Relaxed surfaces of TiMg2O4 (Cmmm)

Miller indices refer to the conventional cell with roughly a = 6.0 Å, b = 8.3 Å, c = 3.0 Å. A slab's termination, or an adsorbate's site, needn't be the most stable one. Unless it was free, the lattice is the bulk crystal's, which may come from another functional.

A (201) slab (8 Mg, 16 O and 4 Ti atoms), relaxed in r2SCAN+U:
28
Lattice="5.9854 0 0 -0.0715 5.985 0 0 0 21.2976" pbc="T T F"
O 4.245 4.299 5.939
O 1.573 1.596 6.334
O 4.311 1.634 6.314
Mg 5.87 3.152 6.279
O 1.579 4.333 6.314
Mg 3.077 5.91 6.278
Ti 2.996 3.035 6.408
Ti 1.389 1.409 8.223
O 2.854 0.117 8.349
O 0.08 2.858 8.349
O 2.849 2.885 8.25
Mg 4.45 1.485 8.379
Mg 1.43 4.471 8.379
O 0.084 0.087 8.506
O 1.385 1.404 10.295
Mg 3.004 0.004 10.421
Mg -0.036 3.008 10.421
O 4.6 1.374 10.453
O 1.316 4.619 10.453
Ti 0.079 0.084 10.58
O 4.533 4.592 10.553
Ti 4.385 4.442 12.394
Mg 4.3 1.568 12.522
O 5.8 3.143 12.487
Mg 1.51 4.325 12.522
O 3.071 5.844 12.488
O 5.81 5.88 12.468
O 3.135 3.178 12.864

A (201) slab with H added as an adsorbate (1 H, 8 Mg, 16 O and 4 Ti atoms, net moment 1 μB), relaxed in r2SCAN+U with the first 7 atoms held:
29
Lattice="5.9854 0 0 -0.0715 5.985 0 0 0 21.2976" pbc="T T F"
O 4.245 4.299 5.939
O 1.573 1.596 6.334
O 4.311 1.634 6.314
Mg 5.87 3.152 6.279
O 1.579 4.333 6.314
Mg 3.077 5.91 6.278
Ti 2.996 3.035 6.408
Ti 1.4 1.42 8.255
O 2.856 2.893 8.251
O 0.079 0.083 8.45
O 2.86 0.104 8.361
Mg 4.448 1.49 8.361
O 0.067 2.864 8.361
Mg 1.434 4.469 8.361
O 1.411 1.431 10.267
Mg 2.957 0.033 10.423
Mg -0.005 2.96 10.424
Ti 0.017 0.021 10.473
O 4.572 1.371 10.501
O 1.314 4.591 10.501
O 4.461 4.518 10.598
Ti 4.502 4.56 12.414
Mg 4.431 1.523 12.51
Mg 1.465 4.456 12.512
O 5.766 3.127 12.57
O 3.055 5.808 12.569
O 5.81 5.882 12.634
O 3.061 3.104 13.093
H 2.843 2.882 14.004

A (201) slab with H added as an adsorbate (1 H, 8 Mg, 16 O and 4 Ti atoms, net moment 1 μB), relaxed in r2SCAN+U with the first 7 atoms held:
29
Lattice="5.9854 0 0 -0.0715 5.985 0 0 0 21.2976" pbc="T T F"
O 4.245 4.299 5.939
O 1.573 1.596 6.334
O 4.311 1.634 6.314
Mg 5.87 3.152 6.279
O 1.579 4.333 6.314
Mg 3.077 5.91 6.278
Ti 2.996 3.035 6.408
Ti 1.397 1.413 8.228
O 2.848 2.885 8.249
O 2.857 0.099 8.348
Mg 4.44 1.496 8.38
O 0.072 2.862 8.364
Mg 1.431 4.456 8.388
O 0.085 0.095 8.456
O 1.407 1.384 10.315
O 4.508 1.414 10.449
Mg 5.945 2.969 10.436
Mg 2.913 5.95 10.404
Ti 0.051 0.048 10.469
O 1.367 4.532 10.491
O 4.514 4.595 10.717
Mg 4.048 1.728 12.355
Mg 1.457 4.262 12.491
Ti 4.365 4.496 12.538
O 5.726 3.088 12.552
O 3.143 5.934 12.581
O 0.048 5.773 12.762
O 3.075 3.289 12.988
H 0.417 0.619 13.153

A (201) slab with H added as an adsorbate (1 H, 8 Mg, 16 O and 4 Ti atoms, net moment 1 μB), relaxed in r2SCAN+U with the first 7 atoms held:
29
Lattice="5.9854 0 0 -0.0715 5.985 0 0 0 21.2976" pbc="T T F"
O 4.245 4.299 5.939
O 1.573 1.596 6.334
O 4.311 1.634 6.314
Mg 5.87 3.152 6.279
O 1.579 4.333 6.314
Mg 3.077 5.91 6.278
Ti 2.996 3.035 6.408
O 2.859 0.108 8.345
Ti 1.419 1.441 8.272
O 0.07 2.861 8.347
O 2.854 2.89 8.258
Mg 4.444 1.497 8.365
Mg 1.437 4.463 8.364
O 0.074 0.078 8.48
O 1.382 1.401 10.261
Ti 0.001 0.001 10.424
O 4.582 1.382 10.448
Mg 5.905 3 10.444
O 1.32 4.593 10.44
Mg 2.93 5.933 10.427
O 4.589 4.658 10.604
Mg 4.109 1.674 12.434
O 5.76 3.112 12.498
Mg 1.492 4.279 12.489
O 3.06 5.9 12.485
O 0.065 5.963 12.52
Ti 4.368 4.483 12.658
H 0.637 0.717 12.894
O 3.052 3.21 13.001

A (201) slab with H added as an adsorbate (1 H, 8 Mg, 16 O and 4 Ti atoms, net moment 1 μB), relaxed in r2SCAN+U with the first 7 atoms held:
29
Lattice="5.9854 0 0 -0.0715 5.985 0 0 0 21.2976" pbc="T T F"
O 4.245 4.299 5.939
O 1.573 1.596 6.334
O 4.311 1.634 6.314
Mg 5.87 3.152 6.279
O 1.579 4.333 6.314
Mg 3.077 5.91 6.278
Ti 2.996 3.035 6.408
Ti 1.415 1.439 8.25
O 2.857 0.119 8.343
Mg 4.479 1.392 8.336
O 0.057 2.872 8.318
O 2.863 2.895 8.254
Mg 1.427 4.492 8.37
O 0.131 0.118 8.521
Mg 5.567 3.134 10.258
O 4.582 1.401 10.398
O 1.445 1.483 10.364
O 1.322 4.593 10.412
Mg 3.016 0.005 10.457
Ti 0.076 0.063 10.645
O 4.52 4.741 10.623
Mg 1.759 3.031 11.741
O 5.908 3.052 12.334
O 3.157 0.112 12.524
O 5.892 0.083 12.476
Mg 4.536 1.61 12.533
Ti 4.555 4.448 12.628
O 3.281 3.111 12.874
H 2.319 0.113 12.999

A (201) slab with H added as an adsorbate (1 H, 8 Mg, 16 O and 4 Ti atoms, net moment 1 μB), relaxed in r2SCAN+U with the first 7 atoms held:
29
Lattice="5.9854 0 0 -0.0715 5.985 0 0 0 21.2976" pbc="T T F"
O 4.245 4.299 5.939
O 1.573 1.596 6.334
O 4.311 1.634 6.314
Mg 5.87 3.152 6.279
O 1.579 4.333 6.314
Mg 3.077 5.91 6.278
Ti 2.996 3.035 6.408
Ti 1.416 1.445 8.261
Mg 4.477 1.387 8.33
O 0.053 2.873 8.311
O 2.872 2.904 8.252
O 2.859 0.122 8.357
Mg 1.431 4.497 8.365
O 0.132 0.12 8.499
Mg 5.61 3.088 10.223
Mg 2.987 0.036 10.449
O 4.561 1.388 10.435
O 1.472 1.553 10.376
O 1.324 4.586 10.421
Ti 0.076 0.066 10.622
O 4.43 4.634 10.65
Mg 1.794 3.072 11.73
O 5.875 3.108 12.332
O 3.137 0.064 12.547
Ti 4.602 4.473 12.482
Mg 4.495 1.605 12.577
O 5.742 0.043 12.66
O 3.303 3.179 12.917
H 2.211 5.955 12.981

A (201) slab (8 Mg, 16 O and 4 Ti atoms), relaxed in r2SCAN+U with the first 7 atoms held:
28
Lattice="5.9854 0 0 -0.0715 5.985 0 0 0 21.2976" pbc="T T F"
O 4.245 4.299 5.939
O 1.573 1.596 6.334
O 4.311 1.634 6.314
Mg 5.87 3.152 6.279
O 1.579 4.333 6.314
Mg 3.077 5.91 6.278
Ti 2.996 3.035 6.408
Ti 1.411 1.438 8.235
Mg 4.48 1.377 8.336
O 0.061 2.869 8.314
O 2.863 2.895 8.252
O 2.85 0.127 8.354
Mg 1.433 4.494 8.38
O 0.136 0.118 8.516
Mg 5.557 3.128 10.24
O 4.589 1.386 10.384
O 1.428 1.505 10.402
O 1.29 4.595 10.412
Mg 3.001 0.052 10.497
O 4.462 4.704 10.596
Ti 0.112 0.098 10.668
Mg 1.651 3.101 11.833
O 5.78 3.127 12.321
O 5.871 0.041 12.452
Ti 4.366 4.55 12.487
O 3.221 5.965 12.538
Mg 4.489 1.6 12.55
O 3.249 3.124 12.839
